Relaxed structures: Al3Cu on amorphous Al2O3

The learned potential PET-MAD made the oxide and the electrode by melting and quenching. DFT then relaxed the atoms toward forces of 0.1 eV/Å.

A periodic stack of oxide and electrode (Al117Cu20O87), relaxed in r2SCAN:
224
Lattice="10.5 0 0 0 10.5 0 0 0 27.3229" pbc="T T T"
O 7.514 8.374 0.255
Al 9.859 3.266 0.468
O 1.908 5.87 0.465
O 6.884 5.611 0.744
Al 0.251 6.292 0.664
O 1.189 3.195 1.035
O 4.28 1.702 1.21
O 4.151 4.555 1.178
O 2.376 9.509 1.306
O 9.079 1.875 1.372
O 9.848 4.892 1.372
O 6.589 3.105 1.46
Al 4.962 10.399 1.482
Al 9.945 0.307 1.591
O 6.728 0.223 1.651
Al 2.818 5.48 1.884
Al 4.904 3.138 2.026
O 0.284 7.561 1.952
O 5.492 8.571 2
Al 7.267 8.982 1.972
Al 7.471 1.735 2.116
O 0.877 1.005 2.25
Al 1.823 8.269 2.388
O 9.032 9.523 2.439
Al 6.99 5.827 2.495
Al 1.367 2.799 2.74
O 3.084 7.089 2.654
Al 2.406 0.288 2.791
O 7.814 7.377 2.774
Al 9.618 4.673 3.114
O 4.127 10.445 3.082
Al 4.705 7.577 3.219
Al 9.471 7.812 3.207
O 2.142 4.604 3.285
O 7.9 4.564 3.362
O 5.482 5.994 3.412
O 2.559 1.899 3.67
O 10.416 3.221 3.69
O 5.391 3.359 3.724
O 1.596 9.427 3.739
O 7.647 1.855 3.883
O 9.989 6.127 3.914
O 6.593 10.063 4.527
Al 7.236 3.43 4.584
Al 4.883 10.148 4.647
Al 4.912 4.735 4.78
O 4.572 8.413 4.765
O 9.756 0.59 4.873
O 9.929 8.278 4.917
Al 0.387 9.729 5.015
Al 2.386 5.08 5.054
Al 7.879 0.49 5.188
Al 10.146 2.297 5.192
Al 2.885 2.123 5.375
O 3.818 6.093 5.411
O 3.483 3.741 5.474
Al 10.115 6.601 5.599
O 6.401 4.544 5.725
O 3.747 0.595 5.768
O 8.713 3.119 5.857
O 1.208 2.34 6.055
O 1.106 5.711 6.066
Al 4.522 7.49 6.277
O 1.218 9.835 6.527
O 8.765 6.133 6.584
Al 7.091 5.569 6.998
O 5.998 6.987 7.109
Al 2.87 10.237 7.146
O 3.809 8.722 7.306
Al 8.634 3.021 7.704
Al 7.968 0.198 7.887
Al 1.204 2.629 7.952
Al 1.415 5.359 7.988
Al 0.18 9.924 8.088
Al 9.218 6.253 8.414
Al 6.62 7.424 8.93
Cu 8.868 8.561 9.122
Cu 9.983 1.426 9.219
Al 3.318 3.733 9.218
Al 0.864 7.629 9.217
Al 4.137 8.995 9.152
Cu 10.156 4.09 9.311
Al 5.418 0.844 9.352
Al 2.185 0.637 9.496
Al 7.411 4.636 9.526
Cu 7.559 2.057 9.604
Al 3.312 6.456 9.663
Cu 5.455 3.196 10.246
Al 8.258 10.442 10.596
Cu 1.361 2.656 10.735
Cu 5.476 5.755 10.7
Cu 0.335 9.645 10.65
Cu 9.552 6.04 10.906
Al 1.443 5.057 10.984
Al 9.359 2.711 11.396
Al 5.531 8.221 11.37
Al 3.667 1.797 11.48
Al 2.904 9.477 11.723
Al 1.092 7.559 11.899
Al 6.595 1.693 11.966
Al 8.973 8.337 12.07
Al 7.477 6.016 12.201
Al 0.854 0.931 12.448
Al 3.628 6.076 12.5
Al 5.499 4.033 12.654
Cu 6.976 9.794 12.71
Al 2.268 3.514 13.182
Al 10.358 5.411 13.221
Al 8.832 0.733 13.469
Al 8.255 3.586 13.758
Cu 2.632 7.875 13.798
Cu 2.587 0.082 13.999
Al 4.759 9.275 13.954
Al 4.553 1.558 14.088
Al 0.158 8.254 14.343
Al 7.078 7.912 14.357
Cu 6.683 5.383 14.51
Al 0.264 3.357 15.001
Al 4.265 4.276 15.03
Cu 4.663 6.898 14.983
Al 6.734 0.23 15.309
Al 0.284 0.305 15.328
Cu 6.314 2.808 15.289
Al 2.063 5.974 15.418
Al 9.09 6.364 15.41
Cu 8.713 1.832 15.697
Al 2.671 9.052 15.954
Al 2.651 1.559 16.061
Cu 8.143 4.266 16.288
Al 6.683 6.364 16.829
Cu 0.226 4.95 16.94
Al 5.352 8.717 16.872
Al 8.189 8.669 16.922
Al 0.513 7.769 17.102
Cu 0.502 2.095 17.18
Al 4.559 2.918 17.488
Al 4.2 5.634 17.515
Al 6.985 2.043 17.649
Al 9.115 0.571 17.997
Cu 1.999 6.106 18.037
Al 1.298 10.35 18.104
Al 4.217 0.273 18.157
Al 9.263 3.394 18.305
Al 9.058 6.16 18.339
Al 2.063 3.666 18.374
Al 2.996 8.2 18.569
Al 6.638 4.507 18.714
Al 9.744 8.818 19.149
O 2.232 3.811 20.231
O 3.596 8.254 20.247
Al 2.454 5.65 20.352
O 6.734 4.905 20.517
Al 5.095 9.225 20.607
Al 8.578 4.366 20.746
O 6.719 10.098 20.802
O 6.164 7.644 20.913
O 9.331 8.385 20.912
O 7.925 2.643 21.331
O 10.226 3.634 21.338
O 1.471 6.901 21.255
Al 7.607 8.632 21.309
Al 5.676 5.999 21.406
O 0.473 1.339 21.576
Al 1.453 2.986 21.587
O 3.882 5.77 21.583
Al 7 1.153 21.654
Al 10.316 7.182 21.839
Al 2.93 8.13 21.894
O 9.271 5.736 21.983
Al 9.441 2.043 22.103
O 4.411 9.366 22.29
O 1.759 9.335 22.45
O 5.516 1.327 22.549
O 8.479 0.551 22.587
O 2.578 1.874 22.61
Al 1.421 0.506 22.761
O 1.635 4.479 22.838
Al 10.33 4.588 22.986
O 7.598 8.497 23.07
O 6.127 5.889 23.195
Al 4.156 2.115 23.307
Al 3.141 5.32 23.331
O 4.456 3.838 23.505
O 2.845 7.301 23.513
O 9.921 2.903 23.604
O 0.043 7.494 23.639
Al 5.092 10.105 23.793
Al 6.543 7.437 24.001
Al 8.3 9.998 24.031
Al 1.394 8.616 24.083
Al 6.005 4.374 24.212
O 7.358 3.207 24.344
O 0.707 10.441 24.334
O 6.663 0.019 24.528
O 9.677 5.164 24.619
O 5.142 8.353 24.559
O 4.187 0.967 24.709
Al 9.342 6.913 24.953
Al 9.129 3.482 25.056
O 3.319 5.612 25.113
O 9.033 8.83 25.132
Al 7.148 1.587 25.159
Al 3.741 7.395 25.237
O 8.821 1.021 25.261
O 7.46 6.78 25.365
O 2.391 8.6 25.66
Al 0.027 0.742 25.805
O 5.72 4.594 25.959
O 0.144 2.646 26.182
O 3.404 3.114 26.368
Al 4.47 1.552 26.526
O 6.154 2.105 26.473
O 1.804 0.822 26.581
Al 4.055 4.949 26.599
O 8.482 3.687 26.716
O 4.722 6.855 26.731
O 9.931 7.125 26.692
Al 1.836 2.562 26.853
Al 6.511 6.95 26.935
Al 9.08 8.719 26.85
Al 2.686 9.827 26.917
O 4.387 10.271 27.075
Al 6.8 3.867 27.187
O 10.041 10.147 27.266

A periodic stack of oxide and electrode (Al117Cu20O87), relaxed in r2SCAN:
224
Lattice="10.5 0 0 0 10.5 0 0 0 28.1202" pbc="T T T"
O 6.012 3.79 0.315
O 8.823 4.813 0.319
Al 2.671 6.087 0.269
O 6.262 6.282 0.475
Al 0.115 0.715 0.567
Al 5.535 2.091 0.554
O 2.627 4.389 0.614
O 3.775 1.652 0.7
Al 3.332 10.397 0.784
O 1.511 10.06 0.882
O 0.834 6.341 1.033
Al 2.462 2.801 1.065
Al 0.937 8.156 1.12
Al 5.458 7.82 1.162
Al 7.253 4.996 1.254
O 9.568 8.459 1.379
Al 9.936 5.493 1.534
O 3.868 6.878 1.546
O 4.717 9.62 1.586
O 9.978 1.415 2.047
O 6.027 1.588 2.174
O 8.483 6.294 2.303
O 6.418 7.983 2.625
O 7.882 10.036 2.648
O 0.021 4.368 2.742
Al 8.274 8.231 2.743
Al 6.087 10.307 2.651
O 2.097 2.57 2.796
O 1.695 8.084 2.781
O 7.129 4.277 2.861
Al 0.322 2.659 3.028
Al 3.066 6.856 3.156
Al 9.007 0.712 3.502
Al 6.365 2.797 3.5
O 2.474 5.287 3.736
Al 7.853 5.695 3.933
O 7.656 1.774 4.209
O 4.753 3.186 4.226
Al 2.88 3.482 4.232
Al 0.807 8.623 4.208
O 9.958 9.78 4.332
O 5.635 9.866 4.27
O 10.184 1.849 4.416
Al 0.61 5.236 4.359
O 8.166 7.629 4.425
O 4.046 7.653 4.446
Al 5.896 7.928 4.411
O 6.205 6.107 4.649
O 9.297 5.133 4.819
O 0.646 6.994 4.949
O 1.249 3.743 5.178
O 1.969 9.461 5.224
O 3.096 2.003 5.626
Al 3.264 8.399 5.846
O 7.201 3.821 5.868
Al 7.744 2.072 6.041
Al 0.296 2.442 5.963
Al 5.723 10.209 6.016
Al 4.694 2.725 6.077
Al 2.51 0.438 6.202
Al 6.164 5.215 6.198
Al 8.018 7.76 6.228
O 6.42 8.539 6.17
Al 9.877 10.153 6.184
O 5.947 1.465 6.264
O 8.364 0.431 6.505
Al 8.84 4.722 6.509
O 4.007 9.893 6.5
O 0.763 0.795 6.559
O 9.316 2.985 6.71
O 4.695 4.396 6.657
O 9.654 8.423 6.695
O 7.66 6.12 6.822
Al 0.51 7.155 6.81
O 2.346 7.348 6.903
O 10.298 5.587 7.282
Al 2.566 7.173 8.697
Cu 8.119 0.518 8.772
Cu 4.847 4.081 8.76
Al 0.193 5.314 9.056
Al 3.15 2.14 9.195
Al 6.248 2.081 9.34
Al 9.049 2.772 9.431
Al 5.004 6.559 9.543
Al 7.25 4.81 9.615
Al 0.517 0.658 9.667
Al 0.451 8.408 9.74
Al 3.193 9.891 9.746
Cu 0.937 3.063 9.803
Al 2.687 4.804 9.942
Al 6.293 9.748 10.068
Cu 7.107 7.368 10.396
Al 9.328 6.523 10.966
Al 8.593 0.514 11.166
Al 5.018 4.208 11.28
Al 2.777 7.494 11.281
Al 4.402 1.408 11.43
Al 7.372 2.871 11.843
Al 0.446 4.404 11.805
Cu 4.42 9.426 11.946
Cu 0.17 1.864 11.954
Cu 7.29 5.382 12.11
Al 1.862 10.341 12.189
Al 5.368 7.062 12.293
Al 7.856 8.684 12.439
Cu 6.375 0.472 12.614
Al 0.428 7.866 12.699
Al 2.989 5.298 12.886
Cu 9.986 10.22 13.101
Al 2.318 2.579 13.277
Cu 5.409 4.943 13.771
Al 3.134 8.215 13.79
Al 4.073 0.457 13.937
Al 8.528 4.138 13.935
Cu 5.711 8.878 14.1
Al 6.036 2.522 14.305
Al 7.315 6.722 14.313
Al 0.726 4.722 14.42
Al 7.995 0.131 14.471
Al 10.31 1.815 14.566
Cu 9.338 8.264 14.721
Al 1.082 9.787 14.983
Al 1.169 7.102 15.338
Al 3.91 4.053 15.489
Al 4.732 6.78 15.535
Cu 1.712 2.973 15.73
Cu 9.259 5.911 15.704
Cu 5.932 0.397 15.797
Cu 8.063 2.367 15.817
Cu 3.759 1.593 16.15
Al 7.038 4.663 16.283
Al 6.87 8.467 16.336
Al 3.756 9.51 16.258
Al 10.114 3.7 16.809
Al 1.447 0.967 17.058
Al 8.17 0.342 17.18
Al 5.763 2.464 17.345
Al 10.186 7.769 17.376
Al 2.257 6.923 17.86
Cu 4.564 7.817 17.865
Al 2.272 3.804 18.078
Al 4.526 5.293 18.102
Al 8.55 5.803 18.266
Cu 8.208 8.701 18.435
Al 5.773 9.972 18.501
Al 8.267 2.741 18.562
Al 3.575 1.412 18.814
Al 10.486 10.057 18.764
Cu 6.621 4.53 19.044
Al 0.357 2.334 19.243
Al 0.47 5.505 19.161
Al 6.452 7.112 19.224
Al 3.017 9.252 19.169
Al 7.865 0.232 19.929
Al 5.978 2.187 20.029
O 3.232 8.575 20.933
O 0.264 2.336 21.112
O 6.326 7.352 21.063
Al 5.927 4.713 21.383
Al 10.081 0.768 21.585
O 1.899 4.956 21.601
Al 4.618 7.587 21.614
O 0.367 9.658 21.623
O 8.545 10.316 21.558
O 5.6 2.914 21.692
Al 0.453 6.171 21.711
O 4.47 5.751 21.914
O 9.361 7.15 21.945
Al 1.904 9.001 22.032
Al 0.899 3.592 22.158
Al 7.613 6.901 22.239
Al 9.314 8.894 22.452
Al 3.28 4.627 22.727
O 1.539 7.379 22.66
O 7.008 5.351 22.875
O 4.869 8.777 22.955
O 2.264 3.038 23.061
O 10.404 4.794 23.081
O 6.651 0.621 23.159
Al 5.596 2.129 23.337
O 7.656 8.347 23.262
O 9.879 1.19 23.401
O 2.208 10.052 23.443
Al 6.407 9.461 23.712
O 4.503 3.628 23.891
Al 8.138 1.273 23.961
O 10.062 9.173 24.043
O 4.239 1.058 24.079
O 7.177 2.814 24.119
Al 3.886 9.722 24.16
O 2.96 5.569 24.269
Al 2.08 7.053 24.299
Al 0.68 0.105 24.407
Al 3.012 2.264 24.421
Al 7.088 4.534 24.486
Al 10.27 5.204 24.766
O 0.515 6.781 25.118
O 3.06 8.294 25.084
O 1.479 1.528 25.196
O 5.475 9.528 25.235
O 8.058 0.271 25.375
Al 4.014 4.693 25.409
O 8.586 5.019 25.35
Al 10.165 8.328 25.569
O 5.845 4.879 25.743
O 3.057 3.265 25.96
O 0.894 9.58 26.047
O 0.3 4.142 26.141
Al 1.414 2.793 26.446
Al 2.431 8.919 26.599
Al 9.125 4.147 26.844
O 9.043 7.917 26.756
Al 8.005 1.035 26.9
O 8.634 2.571 26.943
Al 5.591 9.884 26.928
O 3.868 5.75 26.977
O 3.786 9.886 27.247
O 6.252 0.986 27.459
Al 5.467 5.211 27.455
O 2.106 7.776 27.841
O 9.118 0.064 27.921
O 6.616 8.848 28.024
Al 8.496 8.872 28.042
O 1.136 2.107 28.082

A periodic stack of oxide and electrode (Al117Cu20O87), relaxed in r2SCAN:
224
Lattice="10.5 0 0 0 10.5 0 0 0 27.7304" pbc="T T T"
O 4.845 2.363 0.027
O 10.463 7.348 0.013
O 6.141 10.228 0.145
O 6.997 4.119 0.166
O 4.213 5.302 0.233
Al 6.053 8.535 0.306
Al 0.952 3.327 0.372
O 0.637 1.571 0.462
Al 5.353 3.997 0.59
O 7.719 7.949 0.721
Al 5.902 1.182 0.965
Al 2.602 5.289 0.981
O 0.58 9.596 1.133
Al 8.194 3.426 1.174
O 9.952 3.907 1.175
O 4.665 8.117 1.242
O 7.616 1.721 1.467
O 2.425 3.567 1.462
Al 0.478 7.886 1.753
O 1.799 6.594 1.866
Al 0.883 0.627 1.986
O 5.149 3.935 2.393
O 9.512 6.865 2.389
O 4.907 1.298 2.455
Al 7.882 7.627 2.542
O 2.48 0.961 2.606
Al 3.517 2.641 2.55
Al 9.778 5.105 2.561
Al 8.309 0.654 2.741
O 8.107 4.451 2.661
O 6.335 6.657 2.777
Al 4.761 7.564 2.843
O 7.752 9.425 2.965
O 10.037 0.922 3.066
Al 6.465 4.898 3.199
Al 3.89 0.187 3.378
O 0.707 5.006 3.64
O 0.965 8.203 3.639
O 3.696 6.428 3.674
Al 1.822 6.576 3.705
O 4.454 9.061 3.865
O 2.857 3.232 4.144
O 7.884 1.333 4.279
O 7.91 7.471 4.654
Al 1.249 3.734 4.797
Al 7.786 9.191 4.781
O 6.859 4.853 4.899
O 3.866 0.936 4.966
Al 9.69 1.121 5.091
Al 0.44 9.098 5.133
O 9.34 9.814 5.132
O 10.304 2.804 5.279
O 1.073 0.244 5.447
Al 4.02 2.723 5.485
Al 3.814 6.177 5.484
O 2.072 6.445 5.482
O 6.415 9.976 5.628
Al 7.959 6.066 5.698
Al 4.819 9.151 5.668
Al 6.951 1.227 5.755
O 5.782 2.527 5.93
O 4.347 4.55 5.871
O 9.616 5.552 6.017
O 4.901 7.419 6.13
Al 2.562 0.629 6.306
Al 6.036 4.276 6.432
O 1.249 4.352 6.538
O 0.39 8.097 6.57
O 8.465 1.332 6.676
O 2.826 2.34 6.747
Al 0.731 6.293 6.716
O 3.537 9.703 6.734
Al 9.926 3.891 6.819
O 6.991 5.687 7.143
Al 2.372 3.716 7.882
Al 5.133 7.26 8.104
Al 8.256 1.949 8.339
Al 0.588 8.603 8.326
Al 3.209 9.082 8.451
Al 7.032 5.091 8.864
Al 2.597 6.584 8.942
Cu 4.448 4.922 9.02
Al 7.408 8.416 9.038
Cu 9.185 3.968 9.108
Al 5.673 2.737 9.366
Al 0.006 5.98 9.398
Al 1.886 0.597 9.478
Cu 3.193 2.908 9.913
Al 7.01 0.453 10.126
Al 0.704 2.98 10.086
Cu 9.66 8.225 10.13
Al 4.957 9.055 10.44
Cu 8.18 6.359 10.578
Cu 8.968 2.062 10.716
Al 5.767 6.458 10.793
Al 1.603 8.643 10.93
Al 10.089 10.492 11.01
Al 4.25 1.051 11.094
Al 1.886 5.278 11.323
Cu 3.534 7.166 11.258
Al 8.007 4.114 11.56
Al 4.666 4.068 11.676
Cu 6.456 2.224 11.844
Al 7.87 8.607 11.826
Cu 1.912 0.434 12.175
Al 10.055 6.624 12.195
Cu 2.359 2.987 12.276
Cu 10.427 3.594 12.415
Al 6.117 0.001 12.923
Al 8.67 1.609 13.149
Cu 1.836 7.256 13.055
Al 3.637 9.202 13.091
Al 7.211 6.209 13.17
Al 4.187 6.387 13.508
Al 0.402 9.441 13.516
Al 3.772 1.542 13.774
Al 6.676 3.51 14.03
Cu 8.292 9.715 13.998
Al 0.789 1.893 14.141
Cu 4.046 4.013 14.058
Al 9.171 4.74 14.244
Al 1.472 4.751 14.188
Al 6.171 8.259 14.679
Al 9.079 7.509 14.866
Cu 4.723 10.265 15.193
Cu 5.757 5.686 15.329
Al 1.46 7.489 15.435
Al 7.022 0.877 15.451
Al 2.108 10.406 15.494
Cu 2.561 2.792 15.624
Al 9.778 10.315 15.899
Al 9.095 2.721 16.015
Al 5.034 3.064 16.109
Al 3.33 5.315 16.124
Cu 10.265 5.739 16.189
Al 7.912 5.507 16.983
Al 1.014 3.785 17.271
Al 6.037 7.633 17.279
Cu 5.582 1.101 17.463
Al 3.732 9.922 17.603
Cu 1.667 6.274 17.697
Al 8.319 0.692 18.029
Al 0.797 0.861 18.001
Al 3.228 2.122 18.047
Al 8.608 8.444 17.962
Al 0.986 8.643 17.971
Al 7.014 3.124 18.052
Al 5.351 5.174 18.056
Al 3.665 7.435 18.554
Al 9.898 6.125 18.82
Al 9.54 3.006 18.912
Al 6.297 9.77 18.865
Al 2.908 4.563 18.971
O 3.871 7.618 20.438
Al 7.501 3.757 20.548
O 5.704 10.071 20.616
O 9.099 2.928 20.705
O 2.413 4.863 20.776
Al 2.722 6.53 21.212
O 6.263 2.605 21.33
O 1.162 7.364 21.309
Al 4.359 9.109 21.269
O 2.768 9.983 21.345
O 1.007 2.193 21.38
Al 9.02 6.464 21.42
Al 6.522 0.855 21.563
Al 1.212 9.09 21.555
O 0.002 10.356 21.571
O 3.401 2.405 21.73
O 7.677 5.223 21.655
Al 9.805 1.676 21.755
Al 1.991 3.56 21.833
O 8.527 8.09 21.812
O 8.214 0.649 21.852
Al 2.273 1.059 21.94
Al 4.84 3.229 22.202
O 4.978 4.94 22.186
Al 9.002 9.631 22.306
O 4.792 8.684 22.908
Al 6.503 5.152 22.994
O 9.945 6.142 23.018
O 2.82 6.621 23.001
O 5.789 0.724 23.157
Al 1.047 7.018 23.288
O 1.108 8.776 23.336
O 9.918 2.355 23.46
O 1.794 0.854 23.642
O 1.878 3.768 23.619
O 7.069 3.631 23.857
Al 4.27 7.171 23.877
O 4.629 3.095 24.023
O 6.11 6.593 23.99
O 9.363 9.925 24.041
Al 5.194 9.878 24.304
Al 6.01 2.013 24.45
Al 0.642 10.115 24.423
Al 1.045 2.288 24.479
Al 8.615 2.991 24.487
Al 3.298 4.019 24.727
Al 9.623 5.865 24.765
O 6.837 9.291 24.958
O 0.758 6.509 25.055
O 7.672 1.577 25.172
O 3.891 5.672 25.187
Al 6.886 7.538 25.227
O 4.029 8.61 25.155
O 9.418 4.264 25.344
Al 8.243 10.396 25.325
O 4.926 0.858 25.395
O 0.264 1.123 25.614
O 8.544 7.102 25.673
O 2.61 2.764 25.864
O 1.133 9.295 25.96
Al 2.827 9.078 26.395
Al 3.749 1.501 26.535
Al 4.27 6.535 26.691
Al 1.173 6.595 26.721
O 5.835 7.354 26.657
O 9.126 9.808 26.788
O 2.733 7.383 27.044
Al 0.386 0.065 27.091
O 2.966 0.109 27.189
Al 8.974 8.066 27.191
O 1.437 4.958 27.387

A periodic stack of oxide and electrode (Al117Cu20O87), relaxed in r2SCAN:
224
Lattice="10.5 0 0 0 10.5 0 0 0 28.5373" pbc="T T T"
O 7.991 9.931 -0.003
Al 3.744 1.526 0.193
O 4.654 3.048 0.206
O 5.691 7.789 0.33
Al 2.031 5.772 0.434
O 5.082 0.216 0.503
Al 9.268 5.582 0.471
Al 4.439 9.072 0.568
Al 6.287 3.481 0.733
O 8.675 3.878 0.709
Al 9.828 9.917 0.686
Al 6.784 0.297 0.931
O 9.873 1.139 1.011
O 7.165 1.983 1.006
O 8.205 6.742 1.037
O 1.181 9.837 0.959
O 0.384 5.376 1.054
O 2.257 7.391 1.149
Al 1.24 1.126 1.516
Al 6.589 6.715 1.51
O 5.805 5.06 1.611
Al 8.909 2.413 1.783
O 2.538 4.818 2.048
O 3.042 1.587 2.063
O 9.458 9.05 2.163
O 3.985 9.195 2.292
O 0.366 2.814 2.506
Al 4.212 5.04 2.502
Al 0.833 4.536 2.595
O 6.785 10.012 2.565
Al 2.885 7.855 2.708
O 6.842 7.432 3.145
Al 8.008 8.809 3.148
O 4.192 6.682 3.161
O 0.83 0.426 3.317
O 8.149 2.392 3.337
Al 5.163 10.005 3.445
Al 3.684 2.28 3.538
Al 0.186 9.292 3.456
O 1.492 8.106 3.749
O 5.136 1.252 3.846
O 4.547 3.87 3.783
Al 0.684 1.988 4.093
O 0.065 4.944 4.08
Al 5.465 7.287 4.296
Al 6.885 1.789 4.353
O 9.204 8.848 4.502
O 2.251 2.803 4.572
O 5.092 8.88 4.727
O 7.497 0.489 5.296
Al 5.268 4.289 5.42
O 2.377 6.011 5.406
O 5.89 5.976 5.378
O 10.311 1.676 5.548
O 6.548 3.083 5.548
Al 1.54 7.515 5.511
Al 2.294 4.318 5.745
Al 10.063 5.272 5.712
O 10.388 6.977 6.047
Al 8.864 0.805 6.226
Al 9.269 8.342 6.202
O 1.546 9.088 6.212
O 8.42 5.059 6.388
O 3.886 4.084 6.508
O 0.694 4.081 6.602
Al 7.579 3.576 6.944
Al 6.925 6.19 6.899
O 7.771 7.763 6.916
O 9.606 9.898 6.984
Al 0.08 2.51 7.136
O 8.763 2.316 7.313
O 6.232 4.61 7.558
Al 0.879 9.899 7.588
O 0.963 1.226 7.953
Al 4.506 4.541 8.214
Al 7.206 8.417 8.613
Al 4.71 7.433 8.723
Al 2.988 9.324 9.505
Al 1.698 1.226 9.66
Al 0.525 8.486 9.77
Al 3.898 2.691 9.86
Al 8.208 5.007 10.213
Al 3.094 5.626 10.206
Cu 8.85 7.488 10.267
Al 6.339 10.169 10.438
Cu 1.493 3.666 10.599
Al 0.367 5.951 10.626
Al 9.235 10.19 10.636
Al 7.95 2.357 10.726
Al 6.5 7.024 10.903
Al 5.624 4.445 11.111
Cu 4.514 8.383 11.128
Cu 5.558 1.894 11.478
Cu 2.178 7.609 11.488
Al 0.089 1.902 11.6
Cu 1.269 10.152 11.673
Al 3.752 0.198 11.825
Cu 9.75 4.221 11.975
Cu 7.914 8.848 12.206
Al 3.28 3.508 12.35
Cu 10.393 8.166 12.3
Al 4.093 6.457 12.754
Al 8.702 6.495 12.771
Al 7.326 0.703 12.995
Al 7.476 4.143 13.119
Al 5.649 8.7 13.293
Cu 9.823 10.483 13.33
Cu 1.076 3.567 13.489
Al 1.14 6.211 13.454
Cu 9.148 2.387 13.567
Cu 5.145 4.428 13.713
Al 1.848 1.228 13.762
Al 4.924 1.922 13.912
Al 1.129 9.028 14.343
Al 6.645 6.334 14.63
Al 8.062 8.99 14.729
Al 3.672 10.054 14.817
Al 2.895 4.511 14.985
Al 9.754 4.336 15.094
Cu 6.128 0.138 15.161
Al 7.442 2.454 15.354
Al 2.991 7.277 15.398
Al 9.758 7.019 15.46
Al 10.012 1.213 15.576
Cu 1.271 2.952 15.98
Al 5.471 8.314 16.11
Al 5.336 4.271 16.21
Al 3.582 2.073 16.379
Cu 9.973 9.416 16.405
Al 1.971 10.385 16.982
Al 7.644 0.145 17.168
Cu 4.699 10.389 17.241
Cu 6.039 2.119 17.337
Cu 7.573 4.125 17.349
Al 1.072 7.569 17.48
Al 6.63 6.382 17.643
Al 9.916 3.145 17.726
Al 1.442 4.823 17.735
Al 3.799 6.309 18.092
Cu 1.774 2.185 18.327
Al 9.21 5.719 18.428
Al 10.203 0.597 18.476
Al 8.891 8.471 18.463
Al 6.182 8.773 18.799
Al 4.355 1.67 19.015
Al 3.551 8.966 18.994
Al 7.828 2.416 19.231
Al 5.631 4.197 19.259
Al 3.024 3.896 19.645
Al 0.855 8.91 19.672
Al 2.18 0.574 20.143
Al 8.049 0.031 20.246
O 9.005 5.543 20.211
Al 5.373 10.399 20.731
Al 9.879 4.104 20.976
Al 9.79 6.813 21.157
O 0.558 8.082 21.242
O 2.68 3.957 21.416
O 0.321 2.605 21.601
O 0.39 5.449 21.674
Al 5.053 4.955 21.947
O 8.83 0.32 21.967
O 2.362 0.876 21.969
O 6.552 5.947 22.146
O 8.63 3.68 22.338
O 8.662 7.678 22.254
Al 9.355 1.985 22.36
Al 2.074 2.582 22.412
Al 1.918 5.267 22.57
Al 3.717 10.396 22.718
O 3.683 5.872 22.753
Al 1.234 8.361 22.815
O 2.909 8.786 22.808
Al 8.912 9.328 22.899
Al 7.402 4.685 23.093
Al 7.078 7.303 23.205
O 5.865 3.812 23.268
O 1.497 6.798 23.622
O 0.052 9.391 23.647
O 3.551 2.473 23.718
O 1.451 3.807 23.665
Al 3.688 7.416 23.717
O 5.424 7.829 23.749
O 7.484 9.094 23.905
O 9.648 1.945 24.111
O 7.801 5.968 24.334
Al 5.255 2.569 24.423
O 4.304 10.309 24.435
Al 5.851 9.409 24.546
O 6.696 1.557 24.853
Al 0.015 3.324 24.999
Al 2.804 3.581 24.998
O 10.237 5.074 25.174
Al 8.386 1.414 25.306
Al 1.023 6.315 25.345
O 3.252 7.873 25.425
Al 0.076 9.378 25.445
O 2.536 5.308 25.474
O 10.205 7.598 25.509
Al 8.894 6.329 25.723
O 1.465 2.639 25.846
O 4.451 3.461 25.808
O 9.03 10.28 25.87
Al 3.655 9.65 26.142
O 1.538 10.142 26.052
O 9.03 2.739 26.319
O 5.527 9.104 26.299
O 5.11 6.161 26.616
Al 3.303 6.474 26.618
O 7.741 7.613 26.593
Al 1.935 1.234 26.782
O 3.648 0.848 26.934
Al 6.032 7.569 27.037
Al 8.554 9.065 27.127
Al 4.825 4.36 27.285
O 8.992 5.425 27.278
O 1.576 6.84 27.325
Al 8.317 3.819 27.442
O 6.601 4.06 27.608
O 3.265 8.874 27.822
O 10.205 8.851 27.802
O 3.397 5.234 28.02
Al 1.541 8.475 28.327
O 1.897 1.72 28.467
